Relaxed structures: P63/mmc Ti(0001) on Pnma Ni2Si(100)

7 cells of Ti(0001) on 2 of Ni2Si(100), with [1-540] along [010]; the film is strained by +4.2% and −4.6% in the plane and −0.5% along its normal. The learned potential PET-MAD placed the film on the substrate, for up to three pairs of terminations. DFT then relaxed up to 6 Å on each side of the interface, with the rest of the substrate held and the rest of the film rigid, and the same atoms of each slab alone.

The interface (Ni40Si20Ti35), relaxed in r2SCAN+rVV10:
95
Lattice="-7.396 0 0 -3.698 -6.9961 0 0 0 35.84" pbc="T T F"
Ni -10.17 -6.54 7.038
Ni -6.472 -6.54 7.038
Si -6.472 -4.263 7.123
Si -2.773 -4.263 7.123
Si -4.623 -0.712 7.502
Si -0.925 -0.712 7.502
Ni -8.321 -3.014 7.632
Ni -4.623 -3.014 7.632
Ni -8.321 -5.383 8.194
Ni -4.623 -5.383 8.194
Ni -6.471 -1.559 8.595
Ni -2.773 -1.559 8.595
Si -10.168 -6.249 9.355
Si -6.47 -6.249 9.355
Ni -6.471 -3.946 9.394
Ni -2.773 -3.946 9.394
Si -8.319 -2.735 9.902
Si -4.621 -2.735 9.902
Ni -4.622 -0.441 9.98
Ni -0.924 -0.441 9.98
Ni -8.321 -5.031 10.688
Ni -4.623 -5.031 10.688
Ni -6.472 -2.026 11.092
Ni -2.774 -2.026 11.092
Ni -10.17 -6.581 11.665
Ni -6.472 -6.581 11.665
Si -6.472 -4.297 11.871
Si -2.773 -4.297 11.871
Si -4.622 -0.798 12.275
Si -0.925 -0.798 12.275
Ni -8.32 -3.08 12.461
Ni -4.622 -3.08 12.461
Ni -8.322 -5.588 13.129
Ni -4.618 -5.576 13.139
Ni -6.472 -1.411 13.546
Ni -2.773 -1.422 13.557
Ni -6.471 -3.936 14.119
Ni -2.758 -3.926 14.082
Si -10.159 -6.179 14.402
Si -6.482 -6.185 14.363
Si -4.609 -2.721 14.692
Si -8.33 -2.714 14.762
Ni -4.625 -0.454 15.01
Ni -0.931 -0.423 14.964
Ni -8.356 -4.918 15.569
Ni -4.55 -4.881 15.601
Ni -6.421 -2.147 15.933
Ni -2.835 -2.183 16.01
Ni -10.159 -6.632 16.624
Ni -6.502 -6.638 16.563
Si -6.414 -4.337 16.934
Si -2.8 -4.404 17.215
Si -0.964 -0.835 17.215
Si -4.609 -0.799 17.34
Ni -8.31 -3.084 17.367
Ni -4.623 -3.178 17.709
Ni -4.691 -5.7 17.968
Ni -8.207 -5.438 17.955
Ni -6.493 -1.662 18.238
Ni -2.751 -1.717 18.39
Ti -6.667 -6.601 19.395
Ti -9.75 -6.352 19.408
Ti -6.831 -3.773 19.615
Ti -2.086 -3.553 19.731
Ti -4.793 -1.894 19.924
Ti -0.69 -1.159 19.928
Ti -4.462 -4.81 20.082
Ti -7.354 -5.644 22.047
Ti -3.002 -1.643 22.014
Ti -5.833 -0.546 22.053
Ti -4.771 -6.621 22.203
Ti -2.567 -4.591 22.186
Ti -5.272 -3.521 22.219
Ti -7.893 -2.669 22.176
Ti -9.091 -6.033 24.395
Ti -4.337 -5.034 24.395
Ti -6.978 -4.034 24.395
Ti -2.223 -3.035 24.395
Ti -4.865 -2.035 24.395
Ti -7.506 -1.036 24.395
Ti -2.752 -0.037 24.395
Ti -4.751 -6.562 26.74
Ti -7.393 -5.562 26.74
Ti -2.638 -4.563 26.74
Ti -5.279 -3.564 26.74
Ti -7.921 -2.564 26.74
Ti -3.166 -1.565 26.74
Ti -5.808 -0.565 26.74
Ti -6.433 -6.989 28.906
Ti -9.075 -5.989 28.906
Ti -4.32 -4.99 28.906
Ti -6.962 -3.99 28.906
Ti -2.207 -2.991 28.906
Ti -4.848 -1.992 28.906
Ti -7.49 -0.992 28.906

The strained slab of P63/mmc Ti(0001) alone (Ti35), relaxed in r2SCAN+rVV10:
35
Lattice="-7.396 0 0 -3.698 -6.9961 0 0 0 22.4" pbc="T T F"
Ti -9.025 -6.073 6.701
Ti -4.271 -5.067 6.695
Ti -6.911 -4.073 6.7
Ti -2.159 -3.071 6.699
Ti -4.798 -2.073 6.697
Ti -7.441 -1.073 6.7
Ti -2.685 -0.07 6.694
Ti -4.674 -6.63 8.849
Ti -3.088 -1.632 8.849
Ti -7.315 -5.635 8.852
Ti -2.561 -4.635 8.85
Ti -5.2 -3.633 8.851
Ti -7.844 -2.637 8.851
Ti -5.731 -0.64 8.852
Ti -9.048 -6.105 11.201
Ti -4.293 -5.105 11.201
Ti -6.935 -4.106 11.201
Ti -2.18 -3.106 11.201
Ti -4.822 -2.107 11.201
Ti -7.463 -1.107 11.201
Ti -2.708 -0.108 11.201
Ti -4.708 -6.633 13.545
Ti -7.349 -5.634 13.545
Ti -2.595 -4.635 13.545
Ti -5.236 -3.635 13.545
Ti -7.878 -2.636 13.545
Ti -3.123 -1.636 13.545
Ti -5.764 -0.637 13.545
Ti -9.031 -6.061 15.712
Ti -4.277 -5.061 15.712
Ti -6.918 -4.062 15.712
Ti -2.164 -3.062 15.712
Ti -4.805 -2.063 15.712
Ti -7.447 -1.064 15.712
Ti -2.692 -0.064 15.712

The interface (Ni40Si20Ti35), relaxed in r2SCAN+rVV10:
95
Lattice="-7.396 0 0 -3.698 -6.9961 0 0 0 35.84" pbc="T T F"
Ni -6.471 -2.154 6.872
Ni -2.773 -2.154 6.872
Ni -10.168 -6.65 7.491
Ni -6.47 -6.65 7.491
Si -6.469 -4.369 7.525
Si -2.771 -4.369 7.525
Si -4.62 -0.923 7.577
Si -0.922 -0.923 7.577
Ni -8.319 -3.132 8.182
Ni -4.621 -3.132 8.182
Ni -8.319 -5.531 8.649
Ni -4.621 -5.531 8.649
Ni -6.469 -1.53 9.174
Ni -2.771 -1.53 9.174
Ni -6.471 -3.973 9.816
Ni -2.773 -3.973 9.816
Si -10.167 -6.264 9.852
Si -6.469 -6.264 9.852
Si -8.319 -2.742 10.415
Si -4.621 -2.742 10.415
Ni -4.621 -0.453 10.501
Ni -0.923 -0.453 10.501
Ni -8.322 -5.024 11.146
Ni -4.624 -5.024 11.146
Ni -6.472 -2.026 11.588
Ni -2.774 -2.026 11.588
Ni -10.169 -6.578 12.167
Ni -6.471 -6.578 12.167
Si -6.472 -4.297 12.354
Si -2.773 -4.297 12.354
Si -4.622 -0.798 12.757
Si -0.925 -0.798 12.757
Ni -8.32 -3.08 12.944
Ni -4.622 -3.08 12.944
Ni -8.294 -5.582 13.615
Ni -4.639 -5.588 13.573
Ni -6.452 -1.396 14.038
Ni -2.787 -1.386 14.049
Ni -2.775 -3.885 14.534
Ni -6.482 -3.89 14.631
Si -10.153 -6.168 14.875
Si -6.475 -6.146 14.937
Si -8.337 -2.672 15.215
Si -4.607 -2.673 15.224
Ni -0.921 -0.414 15.437
Ni -4.601 -0.421 15.533
Ni -4.546 -4.92 15.922
Ni -8.443 -4.841 16.031
Ni -2.764 -2.151 16.547
Ni -6.504 -2.014 16.484
Ni -6.472 -6.715 17.139
Ni -10.04 -6.586 17.126
Si -6.552 -4.354 17.24
Ni -4.731 -3.177 17.643
Si -0.764 -0.799 17.655
Si -2.753 -4.358 17.752
Si -4.561 -0.934 17.904
Ni -8.303 -3.035 17.959
Ni -4.696 -5.571 18.214
Ni -8.208 -5.563 18.406
Ti -6.518 -1.933 19.549
Ti -3.852 -2.917 19.84
Ti -6.12 -4.855 19.922
Ti -1.84 -0.787 19.93
Ti -3.198 -6.02 19.953
Ti -8.719 -3.911 20.212
Ti -4.423 -0.011 20.345
Ti -4.205 -4.5 22.212
Ti -6.896 -3.475 22.222
Ti -2.246 -2.319 22.23
Ti -7.39 -0.618 22.164
Ti -6.275 -6.438 22.281
Ti -4.853 -1.681 22.304
Ti -9.062 -5.524 22.386
Ti -8.117 -6.952 24.55
Ti -3.362 -5.953 24.55
Ti -6.004 -4.953 24.55
Ti -8.645 -3.954 24.55
Ti -3.891 -2.954 24.55
Ti -6.532 -1.955 24.55
Ti -1.778 -0.956 24.55
Ti -6.418 -6.481 26.894
Ti -9.06 -5.482 26.894
Ti -4.305 -4.483 26.894
Ti -6.947 -3.483 26.894
Ti -2.192 -2.484 26.894
Ti -4.834 -1.484 26.894
Ti -7.475 -0.485 26.894
Ti -8.101 -6.908 29.061
Ti -3.346 -5.909 29.061
Ti -5.987 -4.91 29.061
Ti -8.629 -3.91 29.061
Ti -3.874 -2.911 29.061
Ti -6.516 -1.911 29.061
Ti -1.761 -0.912 29.061

The interface (Ni40Si20Ti35), relaxed in r2SCAN+rVV10:
95
Lattice="-7.396 0 0 -3.698 -6.9961 0 0 0 35.84" pbc="T T F"
Ni -8.318 -5.274 6.885
Ni -4.62 -5.274 6.885
Ni -6.47 -2.012 7.17
Ni -2.772 -2.012 7.17
Si -6.47 -4.257 7.721
Si -2.772 -4.257 7.721
Si -4.62 -0.803 7.815
Si -0.922 -0.803 7.815
Ni -10.168 -6.56 7.934
Ni -6.47 -6.56 7.934
Ni -8.318 -3.079 8.425
Ni -4.62 -3.079 8.425
Ni -8.319 -5.495 9.202
Ni -4.621 -5.495 9.202
Ni -6.469 -1.485 9.526
Ni -2.771 -1.485 9.526
Ni -6.471 -3.956 10.087
Ni -2.773 -3.956 10.087
Si -10.168 -6.257 10.313
Si -6.47 -6.257 10.313
Si -8.319 -2.732 10.694
Si -4.621 -2.732 10.694
Ni -4.621 -0.454 10.947
Ni -0.923 -0.454 10.947
Ni -8.322 -4.968 11.569
Ni -4.624 -4.968 11.569
Ni -6.471 -2.053 11.956
Ni -2.773 -2.053 11.956
Ni -10.169 -6.578 12.585
Ni -6.471 -6.578 12.585
Si -6.472 -4.297 12.772
Si -2.773 -4.297 12.772
Si -4.626 -0.81 13.178
Si -0.923 -0.81 13.182
Ni -8.319 -3.087 13.388
Ni -4.628 -3.087 13.4
Ni -8.333 -5.577 13.996
Ni -4.602 -5.571 14.001
Ni -6.463 -1.44 14.425
Ni -2.79 -1.449 14.397
Ni -6.462 -3.905 15.053
Ni -2.773 -3.903 15.056
Si -6.482 -6.201 15.231
Si -10.16 -6.192 15.301
Si -8.301 -2.693 15.656
Si -4.627 -2.708 15.688
Ni -4.624 -0.423 15.846
Ni -0.925 -0.428 15.754
Ni -8.278 -4.959 16.436
Ni -4.658 -5.006 16.47
Ni -2.794 -1.912 16.862
Ni -6.451 -1.914 16.96
Ni -6.441 -6.538 17.507
Si -2.817 -4.191 17.491
Ni -10.008 -6.382 17.638
Si -6.5 -4.217 17.682
Si -0.776 -0.66 17.985
Ni -8.415 -3.024 18.07
Si -4.57 -0.807 18.146
Ni -4.607 -3.082 18.216
Ti -4.997 -5.37 19.48
Ti -7.809 -5.682 19.552
Ti -2.304 -1.089 19.866
Ti -7.059 -3.063 20.006
Ti -6.605 -0.066 20.044
Ti -2.526 -3.954 20.052
Ti -4.619 -2.101 20.449
Ti -6.017 -6.446 22.109
Ti -3.432 -5.393 22.233
Ti -8.16 -4.495 22.222
Ti -7.548 -1.426 22.213
Ti -5.522 -3.615 22.326
Ti -2.735 -2.446 22.343
Ti -4.932 -0.317 22.337
Ti -7.753 -6.049 24.544
Ti -5.111 -5.05 24.544
Ti -2.47 -4.05 24.544
Ti -7.224 -3.051 24.544
Ti -4.583 -2.051 24.544
Ti -1.942 -1.052 24.544
Ti -6.696 -0.052 24.544
Ti -6.054 -6.52 26.889
Ti -3.413 -5.52 26.889
Ti -8.167 -4.521 26.889
Ti -5.526 -3.521 26.889
Ti -2.885 -2.522 26.889
Ti -7.639 -1.523 26.889
Ti -4.998 -0.523 26.889
Ti -7.736 -6.093 29.055
Ti -5.095 -5.093 29.055
Ti -2.454 -4.094 29.055
Ti -7.208 -3.094 29.055
Ti -4.567 -2.095 29.055
Ti -1.925 -1.095 29.055
Ti -6.68 -0.096 29.055
